Relaxed structures from a DFT study of Os on Pt's site at the intrinsic stacking fault on (111) in Pt (Fm-3m)

They can include metastable forms and reference structures, such as a clean host or a free molecule. Learned potentials proposed many of the starting structures, and made any amorphous part.

A guest at one site (OsPt131), relaxed in r2SCAN:
132
Lattice="8.3613 -4.8274 0 0 9.6548 0 0 0 25.1164" pbc="T T T"
Pt 5.575 -3.218 2.24
Pt 1.394 -0.803 2.247
Pt 4.177 -0.803 2.24
Pt 6.968 -0.805 2.24
Pt 0.001 1.609 2.247
Pt 2.786 1.609 2.247
Pt 5.573 1.609 2.24
Pt 1.394 4.019 2.24
Pt 4.18 4.022 2.24
Pt 6.971 4.025 2.24
Pt 0 6.437 2.24
Pt 2.787 6.437 2.24
Pt 6.968 -4.023 4.527
Pt 2.787 -1.609 4.527
Pt 5.576 -1.61 4.514
Pt 1.394 0.805 4.536
Pt 4.18 0.804 4.527
Pt 6.968 0.805 4.514
Pt 0.001 3.218 4.527
Pt 2.787 3.218 4.527
Pt 5.572 3.217 4.514
Pt 1.394 5.634 4.514
Pt 4.181 5.632 4.514
Pt 0 8.046 4.527
Pt 4.195 -2.417 6.788
Pt 6.986 -2.424 6.813
Pt 2.79 -0.002 6.811
Pt 5.584 -0.011 6.788
Pt 1.394 2.417 6.811
Pt 4.162 2.403 6.813
Pt 6.953 2.41 6.788
Pt 0.004 4.841 6.788
Pt 2.783 4.841 6.788
Pt 5.564 4.817 6.788
Pt 8.358 4.826 6.811
Pt 1.394 7.263 6.813
Pt 1.394 -0.781 9.107
Pt 4.202 -0.817 9.054
Pt 6.984 -0.807 9.059
Pt 0.021 1.597 9.107
Pt 2.766 1.597 9.107
Pt 5.564 1.596 9.059
Pt 8.355 1.624 9.059
Pt 1.394 4.048 9.054
Pt 4.165 4.021 9.059
Pt 6.946 4.01 9.054
Pt 5.584 6.424 9.059
Pt 2.793 6.451 9.059
Pt 6.968 0.805 11.349
Pt 4.181 5.632 11.349
Pt 7 -4.029 11.356
Pt 2.776 -1.578 11.356
Pt 5.581 -1.613 11.353
Os 1.394 0.805 11.357
Pt 4.148 0.799 11.356
Pt 0.021 3.193 11.356
Pt 2.766 3.193 11.356
Pt 5.567 3.214 11.353
Pt 1.394 5.64 11.353
Pt 0.011 8.077 11.356
Pt 1.394 -0.785 13.638
Pt 0.017 1.599 13.638
Pt 2.77 1.599 13.638
Pt 4.196 -0.813 13.687
Pt 6.973 -0.804 13.677
Pt 5.572 1.604 13.677
Pt 8.358 1.613 13.677
Pt 1.394 4.04 13.687
Pt 4.175 4.023 13.677
Pt 6.953 4.014 13.687
Pt 2.79 6.441 13.677
Pt 5.576 6.432 13.677
Pt 6.972 -4.017 15.969
Pt 5.569 -1.606 15.983
Pt 8.359 -1.615 15.969
Pt 1.394 0.805 15.972
Pt 4.177 0.81 15.969
Pt 6.968 0.805 15.98
Pt 2.79 3.212 15.969
Pt 5.579 3.221 15.983
Pt 1.394 5.626 15.983
Pt 4.181 5.632 15.98
Pt 0.007 8.046 15.969
Pt 2.78 8.046 15.969
Pt 4.18 -2.414 18.249
Pt 6.967 -2.414 18.242
Pt 2.788 -0.001 18.241
Pt 5.574 0.001 18.249
Pt 1.394 2.415 18.241
Pt 4.181 2.414 18.242
Pt 6.969 2.413 18.249
Pt -0.001 4.827 18.249
Pt 2.788 4.827 18.249
Pt 5.575 4.828 18.249
Pt 8.36 4.827 18.241
Pt 1.394 7.241 18.242
Pt 5.576 -3.219 20.522
Pt 1.394 -0.803 20.518
Pt 4.18 -0.804 20.52
Pt 6.969 -0.806 20.522
Pt 0.001 1.608 20.518
Pt 2.786 1.608 20.518
Pt 5.573 1.609 20.522
Pt 1.394 4.023 20.52
Pt 4.179 4.022 20.522
Pt 6.968 4.023 20.52
Pt 0 6.438 20.522
Pt 2.787 6.438 20.522
Pt 6.968 -4.023 22.8
Pt 2.787 -1.608 22.8
Pt 5.574 -1.609 22.8
Pt 1.394 0.805 22.803
Pt 4.18 0.804 22.8
Pt 6.968 0.805 22.801
Pt 0 3.218 22.8
Pt 2.787 3.218 22.8
Pt 5.574 3.218 22.8
Pt 1.394 5.632 22.8
Pt 4.181 5.632 22.801
Pt 0 8.046 22.8
Pt 4.181 -2.414 25.078
Pt 6.968 -2.414 25.08
Pt 0 0 25.08
Pt 2.787 0 25.08
Pt 5.574 0 25.078
Pt 1.394 2.414 25.08
Pt 4.18 2.414 25.08
Pt 6.968 2.414 25.078
Pt 0 4.827 25.078
Pt 2.787 4.827 25.078
Pt 5.574 4.827 25.078
Pt 1.394 7.241 25.08

A guest at one site (OsPt131), relaxed in r2SCAN:
132
Lattice="8.3613 -4.8274 0 0 9.6548 0 0 0 25.1164" pbc="T T T"
Pt 5.574 -3.218 2.236
Pt 1.394 -0.804 2.248
Pt 4.18 -0.804 2.248
Pt 6.968 -0.805 2.233
Pt 0.001 1.61 2.248
Pt 5.574 1.61 2.248
Pt 1.393 4.022 2.248
Pt 4.181 4.022 2.248
Pt 6.968 4.023 2.233
Pt 0 6.437 2.236
Pt 2.787 6.437 2.233
Pt 2.787 1.609 2.256
Pt 2.787 -1.592 4.533
Pt 5.588 -1.613 4.513
Pt 1.39 0.803 4.537
Pt 4.184 0.803 4.537
Pt 6.978 0.795 4.513
Pt 0.015 3.21 4.533
Pt 2.787 3.222 4.537
Pt 5.56 3.21 4.533
Pt 8.348 3.214 4.513
Pt 1.397 5.646 4.513
Pt 4.177 5.646 4.513
Pt 6.958 5.622 4.513
Pt 4.187 -2.394 6.792
Pt 6.982 -2.429 6.792
Pt 2.787 0.026 6.833
Pt 5.598 -0.013 6.784
Pt 1.416 2.401 6.833
Pt 4.158 2.401 6.833
Pt 6.954 2.399 6.792
Pt 0.02 4.823 6.792
Pt 5.554 4.823 6.792
Pt 8.338 4.814 6.784
Pt 2.787 4.854 6.784
Pt 1.388 7.261 6.792
Pt 5.574 -3.218 9.049
Pt 0 6.437 9.049
Pt 1.407 -0.774 9.058
Pt 4.167 -0.774 9.058
Pt 6.974 -0.808 9.052
Pt 0.033 1.606 9.058
Os 2.787 1.609 9.07
Pt 5.541 1.606 9.058
Pt 1.413 3.996 9.058
Pt 4.161 3.996 9.058
Pt 6.961 4.019 9.052
Pt 2.787 6.444 9.052
Pt 6.978 -4.01 11.344
Pt 5.558 -1.607 11.344
Pt 1.411 0.815 11.323
Pt 4.163 0.815 11.323
Pt 6.958 0.818 11.344
Pt 2.787 3.198 11.323
Pt 1.387 5.617 11.344
Pt 4.187 5.617 11.344
Pt 0.016 8.048 11.344
Pt 8.338 -1.596 11.36
Pt 5.598 3.232 11.36
Pt 2.787 8.019 11.36
Pt 5.574 -3.218 13.675
Pt 1.391 -0.801 13.676
Pt 4.183 -0.801 13.676
Pt 6.97 -0.806 13.682
Pt 0.002 1.606 13.676
Pt 2.787 1.609 13.682
Pt 5.573 1.606 13.676
Pt 1.397 4.023 13.676
Pt 4.177 4.023 13.676
Pt 6.965 4.021 13.682
Pt 0 6.437 13.675
Pt 2.787 6.44 13.682
Pt 2.787 -1.605 15.98
Pt 5.576 -1.61 15.98
Pt 1.392 0.804 15.98
Pt 4.182 0.804 15.98
Pt 6.969 0.803 15.98
Pt 0.003 3.216 15.98
Pt 2.787 3.22 15.98
Pt 5.571 3.216 15.98
Pt 8.359 3.218 15.98
Pt 1.394 5.634 15.98
Pt 4.18 5.634 15.98
Pt 6.966 5.63 15.98
Pt 4.181 -2.413 18.248
Pt 6.968 -2.414 18.248
Pt 2.787 0.001 18.249
Pt 5.575 -0.001 18.25
Pt 1.394 2.413 18.249
Pt 4.18 2.413 18.249
Pt 6.967 2.413 18.248
Pt 0.001 4.827 18.248
Pt 2.787 4.828 18.25
Pt 5.574 4.827 18.248
Pt 8.36 4.827 18.25
Pt 1.393 7.242 18.248
Pt 5.574 -3.218 20.522
Pt 1.394 -0.804 20.522
Pt 4.181 -0.804 20.522
Pt 6.968 -0.805 20.522
Pt 0 1.609 20.522
Pt 2.787 1.609 20.526
Pt 5.574 1.609 20.522
Pt 1.394 4.023 20.522
Pt 4.181 4.023 20.522
Pt 6.968 4.023 20.522
Pt 0 6.437 20.522
Pt 2.787 6.437 20.522
Pt 6.968 -4.023 22.801
Pt 2.787 -1.609 22.801
Pt 5.574 -1.609 22.801
Pt 1.394 0.805 22.804
Pt 4.181 0.805 22.804
Pt 6.968 0.804 22.801
Pt 0 3.218 22.801
Pt 2.787 3.218 22.804
Pt 5.574 3.218 22.801
Pt 1.394 5.632 22.801
Pt 4.181 5.632 22.801
Pt 0 8.046 22.801
Pt 4.181 -2.412 25.078
Pt 6.969 -2.415 25.078
Pt 0.003 0.002 25.079
Pt 2.787 0.001 25.086
Pt 5.572 0.002 25.079
Pt 1.395 2.413 25.086
Pt 4.18 2.413 25.086
Pt 6.967 2.413 25.078
Pt 0.001 4.827 25.078
Pt 2.787 4.824 25.079
Pt 5.573 4.827 25.078
Pt 1.393 7.243 25.078

A guest at one site (OsPt131), relaxed in r2SCAN:
132
Lattice="8.3613 -4.8274 0 0 9.6548 0 0 0 25.1164" pbc="T T T"
Pt 4.189 -0.812 2.236
Pt 6.97 -0.793 2.236
Pt 5.563 1.605 2.236
Pt 1.391 4.034 2.236
Pt 4.172 4.015 2.236
Pt 2.798 6.433 2.236
Pt 5.586 -3.225 2.254
Pt 1.397 -0.806 2.256
Pt 0 1.613 2.256
Pt 2.776 1.603 2.254
Pt 6.965 4.021 2.256
Pt 0 6.45 2.254
Pt 2.808 -1.621 4.511
Pt 5.591 -1.613 4.521
Pt 4.169 0.792 4.521
Pt 6.962 0.821 4.521
Pt 0 3.243 4.511
Pt 2.77 3.215 4.521
Pt 5.553 3.206 4.511
Pt 1.399 5.648 4.521
Pt 4.192 5.619 4.521
Pt 6.989 -4.035 4.554
Pt 1.373 0.792 4.554
Pt 0 8.07 4.554
Pt 4.182 -2.414 6.787
Pt 6.985 -2.442 6.789
Os 0 0 6.797
Pt 2.754 -0.001 6.789
Pt 5.574 0 6.788
Pt 1.376 2.385 6.789
Pt 4.18 2.413 6.787
Pt 6.984 2.443 6.789
Pt 0 4.829 6.787
Pt 2.787 4.827 6.788
Pt 5.608 4.827 6.789
Pt 1.378 7.27 6.789
Pt 1.375 -0.794 9.023
Pt 4.171 -0.793 9.049
Pt 6.963 -0.819 9.049
Pt 0 1.587 9.023
Pt 5.589 1.612 9.049
Pt 1.398 4.009 9.049
Pt 4.191 4.034 9.049
Pt 6.987 4.034 9.023
Pt 2.772 6.44 9.049
Pt 5.554 -3.207 9.059
Pt 2.807 1.621 9.059
Pt 0 6.413 9.059
Pt 6.964 -4.021 11.34
Pt 2.783 -1.607 11.338
Pt 1.397 0.807 11.34
Pt 0 3.213 11.338
Pt 5.578 3.221 11.338
Pt 0 8.041 11.34
Pt 5.569 -1.606 11.356
Pt 4.186 0.807 11.356
Pt 6.968 0.799 11.356
Pt 2.792 3.221 11.356
Pt 1.394 5.626 11.356
Pt 4.176 5.635 11.356
Pt 5.578 -3.22 13.68
Pt 1.394 -0.805 13.676
Pt 4.182 -0.806 13.684
Pt 6.968 -0.803 13.684
Pt 0 1.609 13.676
Pt 2.783 1.607 13.68
Pt 5.573 1.609 13.684
Pt 1.393 4.024 13.684
Pt 4.18 4.022 13.684
Pt 6.968 4.023 13.676
Pt 0 6.441 13.68
Pt 2.789 6.436 13.684
Pt 6.969 -4.023 15.98
Pt 2.786 -1.608 15.982
Pt 5.574 -1.61 15.983
Pt 1.393 0.804 15.98
Pt 4.18 0.805 15.983
Pt 6.969 0.804 15.983
Pt 0 3.217 15.982
Pt 2.788 3.218 15.983
Pt 5.576 3.219 15.982
Pt 1.393 5.632 15.983
Pt 4.181 5.633 15.983
Pt 0 8.047 15.98
Pt 6.968 -2.414 18.25
Pt 2.787 0 18.25
Pt 1.394 2.413 18.25
Pt 6.968 2.414 18.25
Pt 5.575 4.828 18.25
Pt 1.393 7.241 18.25
Pt 4.18 -2.413 18.251
Pt 0 0 18.252
Pt 5.574 0 18.251
Pt 4.181 2.414 18.251
Pt 0 4.827 18.251
Pt 2.787 4.827 18.251
Pt 5.574 -3.218 20.524
Pt 1.394 -0.805 20.526
Pt 4.18 -0.804 20.523
Pt 6.968 -0.805 20.523
Pt 0 1.609 20.526
Pt 2.787 1.609 20.524
Pt 5.575 1.609 20.523
Pt 1.394 4.022 20.523
Pt 4.181 4.023 20.523
Pt 6.968 4.023 20.526
Pt 0 6.437 20.524
Pt 2.787 6.437 20.523
Pt 6.968 -4.023 22.808
Pt 2.785 -1.608 22.802
Pt 5.575 -1.609 22.802
Pt 1.393 0.804 22.808
Pt 4.18 0.804 22.802
Pt 6.968 0.805 22.802
Pt 0 3.215 22.802
Pt 2.786 3.218 22.802
Pt 5.577 3.22 22.802
Pt 1.394 5.633 22.802
Pt 4.181 5.632 22.802
Pt 0 8.047 22.808
Pt 4.18 -2.414 25.074
Pt 6.967 -2.415 25.086
Pt 0 0 25.093
Pt 2.786 0.001 25.086
Pt 5.574 0 25.076
Pt 1.394 2.412 25.086
Pt 4.181 2.414 25.074
Pt 6.969 2.414 25.086
Pt 0 4.827 25.074
Pt 2.787 4.827 25.076
Pt 5.575 4.828 25.086
Pt 1.392 7.241 25.086

A guest at one site (OsPt131), relaxed in r2SCAN:
132
Lattice="8.3613 -4.8274 0 0 9.6548 0 0 0 25.1164" pbc="T T T"
Pt 2.787 0.024 0
Pt 1.415 2.402 0
Pt 4.16 2.402 0
Pt 5.574 -3.218 2.238
Pt 1.41 -0.776 2.238
Pt 4.164 -0.776 2.238
Pt 6.968 -0.805 2.238
Pt 0.033 1.609 2.238
Os 2.787 1.609 2.239
Pt 5.541 1.609 2.238
Pt 1.41 3.995 2.238
Pt 4.164 3.995 2.238
Pt 6.967 4.023 2.238
Pt 0 6.437 2.238
Pt 2.787 6.437 2.238
Pt 6.98 -4.009 4.51
Pt 5.557 -1.606 4.51
Pt 8.339 -1.596 4.521
Pt 1.414 0.817 4.477
Pt 4.16 0.817 4.477
Pt 6.956 0.818 4.51
Pt 2.787 3.194 4.477
Pt 5.596 3.231 4.521
Pt 1.388 5.615 4.51
Pt 4.186 5.615 4.51
Pt 0.017 8.049 4.51
Pt 2.787 8.02 4.521
Pt 6.958 -2.404 6.791
Pt 0.015 0.008 6.772
Pt 2.787 -0.004 6.769
Pt 5.56 0.008 6.772
Pt 8.348 0.004 6.791
Pt 1.39 2.416 6.769
Pt 4.184 2.416 6.769
Pt 6.978 2.423 6.791
Pt 2.787 4.81 6.772
Pt 5.587 4.832 6.791
Pt 1.396 7.228 6.791
Pt 4.178 7.228 6.791
Pt 1.394 -0.804 9.047
Pt 4.18 -0.804 9.047
Pt 0.001 1.609 9.047
Pt 2.787 1.609 9.039
Pt 5.573 1.609 9.047
Pt 1.394 4.022 9.047
Pt 4.181 4.022 9.047
Pt 5.574 -3.218 9.058
Pt 6.966 -0.803 9.059
Pt 6.97 4.024 9.059
Pt 0 6.437 9.058
Pt 2.787 6.434 9.059
Pt 1.394 0.805 11.349
Pt 4.181 0.805 11.349
Pt 2.787 3.218 11.349
Pt 2.787 -1.603 11.353
Pt 5.577 -1.609 11.354
Pt 6.969 0.802 11.354
Pt 0.005 3.215 11.353
Pt 5.569 3.215 11.353
Pt 8.359 3.218 11.354
Pt 1.395 5.634 11.354
Pt 4.179 5.634 11.354
Pt 6.966 5.63 11.354
Pt 5.574 -3.218 13.685
Pt 1.395 -0.805 13.684
Pt 4.18 -0.805 13.684
Pt 6.966 -0.804 13.685
Pt 0.001 1.61 13.684
Pt 2.787 1.609 13.685
Pt 5.574 1.61 13.684
Pt 1.393 4.022 13.684
Pt 4.181 4.022 13.684
Pt 6.969 4.024 13.685
Pt 0 6.437 13.685
Pt 2.787 6.435 13.685
Pt 6.968 -4.023 15.985
Pt 2.787 -1.609 15.985
Pt 5.574 -1.609 15.985
Pt 1.394 0.805 15.987
Pt 4.18 0.805 15.987
Pt 6.967 0.805 15.985
Pt 0 3.218 15.985
Pt 2.787 3.218 15.987
Pt 5.574 3.218 15.985
Pt 1.394 5.632 15.985
Pt 4.181 5.632 15.985
Pt 0 8.046 15.985
Pt 4.181 -2.412 18.252
Pt 6.969 -2.415 18.252
Pt 0.002 0.001 18.252
Pt 2.787 0.001 18.258
Pt 5.572 0.001 18.252
Pt 1.394 2.413 18.258
Pt 4.18 2.413 18.258
Pt 6.967 2.413 18.252
Pt 0.001 4.827 18.252
Pt 2.787 4.825 18.252
Pt 5.573 4.827 18.252
Pt 1.393 7.242 18.252
Pt 5.574 -3.218 20.521
Pt 1.395 -0.804 20.532
Pt 4.179 -0.804 20.532
Pt 6.967 -0.804 20.519
Pt 0.001 1.61 20.532
Pt 2.787 1.609 20.54
Pt 5.573 1.61 20.532
Pt 1.393 4.022 20.532
Pt 4.181 4.022 20.532
Pt 6.968 4.023 20.519
Pt 0 6.437 20.521
Pt 2.787 6.436 20.519
Pt 2.787 -1.595 22.818
Pt 5.586 -1.613 22.799
Pt 1.39 0.803 22.82
Pt 4.184 0.803 22.82
Pt 6.977 0.796 22.799
Pt 0.012 3.211 22.818
Pt 2.787 3.222 22.82
Pt 5.562 3.211 22.818
Pt 8.35 3.215 22.799
Pt 1.396 5.644 22.799
Pt 4.178 5.644 22.799
Pt 6.959 5.624 22.799
Pt 4.187 -2.396 25.083
Pt 6.98 -2.427 25.083
Pt 5.597 -0.013 25.073
Pt 6.956 2.4 25.083
Pt 0.018 4.824 25.083
Pt 5.556 4.824 25.083
Pt 8.338 4.814 25.073
Pt 2.787 4.854 25.073
Pt 1.388 7.258 25.083

A guest at one site (OsPt131), relaxed in r2SCAN:
132
Lattice="8.3613 -4.8274 0 0 9.6548 0 0 0 25.1164" pbc="T T T"
Pt 5.552 -3.206 2.243
Pt 1.373 -0.793 2.201
Pt 4.169 -0.792 2.233
Pt 6.962 -0.821 2.233
Pt 0 1.585 2.201
Pt 2.809 1.622 2.243
Pt 5.591 1.613 2.233
Pt 1.399 4.006 2.233
Pt 4.192 4.036 2.233
Pt 6.988 4.035 2.201
Pt 0 6.411 2.243
Pt 2.77 6.44 2.233
Pt 6.964 -4.021 4.498
Pt 2.775 -1.602 4.5
Pt 5.563 -1.605 4.518
Pt 1.397 0.807 4.498
Pt 4.19 0.813 4.518
Pt 6.97 0.793 4.518
Pt 0 3.204 4.5
Pt 2.798 3.222 4.518
Pt 5.586 3.225 4.5
Pt 1.391 5.62 4.518
Pt 4.172 5.64 4.518
Pt 0 8.042 4.498
Pt 4.18 -2.413 6.793
Pt 6.968 -2.414 6.78
Pt 0 0 6.773
Pt 2.786 0 6.78
Pt 5.574 0 6.791
Pt 1.393 2.413 6.78
Pt 4.181 2.414 6.793
Pt 6.968 2.415 6.78
Pt 0 4.827 6.793
Pt 2.787 4.827 6.791
Pt 5.575 4.827 6.78
Pt 1.394 7.242 6.78
Pt 1.392 -0.804 9.049
Pt 0 1.608 9.049
Pt 6.969 4.024 9.049
Pt 5.577 -3.22 9.055
Pt 4.179 -0.804 9.055
Pt 6.968 -0.806 9.055
Pt 2.784 1.608 9.055
Pt 5.575 1.61 9.055
Pt 1.393 4.021 9.055
Pt 4.182 4.023 9.055
Pt 0 6.44 9.055
Pt 2.786 6.437 9.055
Pt 6.968 -4.023 11.353
Pt 2.788 -1.609 11.354
Pt 5.575 -1.609 11.354
Pt 1.393 0.804 11.353
Pt 4.18 0.804 11.354
Pt 6.967 0.805 11.354
Pt 0 3.219 11.354
Pt 2.786 3.218 11.354
Pt 5.574 3.218 11.354
Pt 1.394 5.633 11.354
Pt 4.181 5.631 11.354
Pt 0 8.046 11.353
Pt 5.574 -3.218 13.685
Pt 1.393 -0.804 13.687
Pt 4.18 -0.804 13.685
Pt 6.967 -0.805 13.685
Pt 0 1.609 13.687
Pt 2.788 1.609 13.685
Pt 5.575 1.609 13.685
Pt 1.394 4.022 13.685
Pt 4.181 4.023 13.685
Pt 6.968 4.023 13.687
Pt 0 6.436 13.685
Pt 2.786 6.436 13.685
Pt 6.969 -4.024 15.991
Pt 2.784 -1.608 15.985
Pt 5.575 -1.61 15.985
Pt 1.392 0.804 15.991
Pt 4.179 0.804 15.985
Pt 6.968 0.806 15.985
Pt 0 3.215 15.985
Pt 2.786 3.218 15.985
Pt 5.577 3.22 15.985
Pt 1.393 5.633 15.985
Pt 4.182 5.631 15.985
Pt 0 8.047 15.991
Pt 4.181 -2.414 18.247
Pt 5.574 0 18.249
Pt 4.18 2.413 18.247
Pt 0 4.828 18.247
Pt 2.787 4.827 18.249
Pt 6.968 -2.415 18.259
Pt 0 0 18.267
Pt 2.786 0 18.259
Pt 1.394 2.413 18.259
Pt 6.968 2.414 18.259
Pt 5.575 4.828 18.259
Pt 1.393 7.242 18.259
Pt 5.586 -3.225 20.54
Pt 1.397 -0.807 20.542
Pt 4.19 -0.813 20.522
Pt 6.97 -0.793 20.522
Pt 0 1.613 20.542
Pt 2.775 1.602 20.54
Pt 5.563 1.605 20.522
Pt 1.391 4.034 20.522
Pt 4.172 4.015 20.522
Pt 6.964 4.021 20.542
Pt 2.798 6.433 20.522
Pt 0 6.451 20.54
Pt 6.988 -4.035 22.839
Pt 2.809 -1.622 22.796
Pt 5.591 -1.613 22.807
Pt 1.373 0.793 22.839
Pt 4.169 0.792 22.807
Pt 6.962 0.821 22.807
Pt 0 3.244 22.796
Pt 2.77 3.215 22.807
Pt 5.552 3.206 22.796
Pt 1.399 5.648 22.807
Pt 4.192 5.619 22.807
Pt 0 8.069 22.839
Pt 4.181 -2.414 25.078
Pt 6.984 -2.442 25.078
Os 0 0 25.078
Pt 2.754 0 25.078
Pt 5.574 0 25.078
Pt 1.377 2.385 25.078
Pt 4.181 2.414 25.078
Pt 6.984 2.442 25.078
Pt 0 4.827 25.078
Pt 2.787 4.827 25.078
Pt 5.607 4.827 25.078
Pt 1.377 7.27 25.078
